Relaxed crystal structures

CoGeN2 (Pna21), relaxed in r2SCAN:
{"group": "Pna2_1", "cell": {"a": 5.413, "b": 6.395, "c": 5.171}, "sites": [["Co", "4a", 0.0825, 0.6231, 0], ["Ge", "4a", 0.0769, 0.1252, 0.0013], ["N", "4a", 0.0698, 0.1121, 0.3626], ["N", "4a", 0.0962, 0.6382, 0.3912]]}

Co2GeS4 (P-42m), relaxed in r2SCAN:
{"group": "P-42m", "cell": {"a": 5.246, "c": 5.01}, "sites": [["Ge", "1a", 0, 0, 0], ["Co", "2f", 0.5, 0, 0.5], ["S", "4n", 0.2556, 0.2556, 0.242]]}

ZnCoGeS4 (I-42m), relaxed in r2SCAN:
{"group": "I-42m", "cell": {"a": 5.36, "c": 19.977}, "sites": [["Co", "4c", 0, 0.5, 0], ["Zn", "4d", 0, 0.5, 0.25], ["Ge", "4e", 0, 0, 0.1224], ["S", "8i", 0.2521, 0.2521, 0.0631], ["S", "8i", 0.2475, 0.2475, 0.8176]]}

Co2Ge3S8 (I-4), relaxed in r2SCAN:
{"group": "I-4", "cell": {"a": 5.335, "c": 19.414}, "sites": [["Co", "4f", 0, 0.5, 0.0022], ["Ge", "2c", 0, 0.5, 0.25], ["Ge", "4e", 0, 0, 0.1264], ["S", "8g", 0.2582, 0.2484, 0.0654], ["S", "8g", 0.7514, 0.2455, 0.1895]]}

Co2Ge3Se4S4 (I-4), relaxed in r2SCAN:
{"group": "I-4", "cell": {"a": 5.541, "c": 19.741}, "sites": [["Co", "4f", 0, 0.5, 0.0028], ["Ge", "2c", 0, 0.5, 0.25], ["Ge", "4e", 0, 0, 0.1316], ["Se", "8g", 0.2673, 0.2553, 0.0694], ["S", "8g", 0.7637, 0.2433, 0.1931]]}

HgCoGeS4 (I-42m), relaxed in r2SCAN:
{"group": "I-42m", "cell": {"a": 5.535, "c": 20.402}, "sites": [["Co", "4c", 0, 0.5, 0], ["Hg", "4d", 0, 0.5, 0.25], ["Ge", "4e", 0, 0, 0.1152], ["S", "8i", 0.2478, 0.2478, 0.0591], ["S", "8i", 0.2454, 0.2454, 0.8298]]}

Co2Ge3Se8 (I-4), relaxed in r2SCAN:
{"group": "I-4", "cell": {"a": 5.602, "c": 20.538}, "sites": [["Co", "4f", 0, 0.5, 0.0021], ["Ge", "2c", 0, 0.5, 0.25], ["Ge", "4e", 0, 0, 0.1258], ["Se", "8g", 0.2638, 0.2545, 0.0656], ["Se", "8g", 0.7436, 0.2441, 0.1896]]}

CoGeS3 (P42/mcm), relaxed in r2SCAN:
{"group": "P4_2/mcm", "cell": {"a": 5.215, "c": 15.869}, "sites": [["Co", "4e", 0, 0.5, 0.25], ["Ge", "4g", 0, 0, 0.0917], ["S", "4i", 0.2292, 0.2292, 0], ["S", "8o", 0.2583, 0.2583, 0.3326]]}

Co2GeSiS6 (P42cm), relaxed in r2SCAN:
{"group": "P4_2cm", "cell": {"a": 5.206, "c": 15.596}, "sites": [["Co", "4c", 0, 0.5, 0.2567], ["Ge", "2a", 0, 0, 0.0965], ["Si", "2a", 0, 0, 0.4152], ["S", "4d", 0.2257, 0.2257, 0.0013], ["S", "4d", 0.2603, 0.2603, 0.6722], ["S", "4d", 0.2482, 0.2482, 0.3415]]}

Co2SnGeS6 (P42cm), relaxed in r2SCAN:
{"group": "P4_2cm", "cell": {"a": 5.265, "c": 16.441}, "sites": [["Co", "4c", 0, 0.5, 0.2386], ["Ge", "2a", 0, 0, 0.0853], ["Sn", "2a", 0, 0, 0.3992], ["S", "4d", 0.2347, 0.2347, 0.0008], ["S", "4d", 0.2535, 0.2535, 0.6602], ["S", "4d", 0.2722, 0.2722, 0.3179]]}

CoGeSe3 (P42/mcm), relaxed in r2SCAN:
{"group": "P4_2/mcm", "cell": {"a": 5.487, "c": 16.675}, "sites": [["Co", "4e", 0, 0.5, 0.25], ["Ge", "4g", 0, 0, 0.0915], ["Se", "4i", 0.2337, 0.2337, 0], ["Se", "8o", 0.264, 0.264, 0.3335]]}
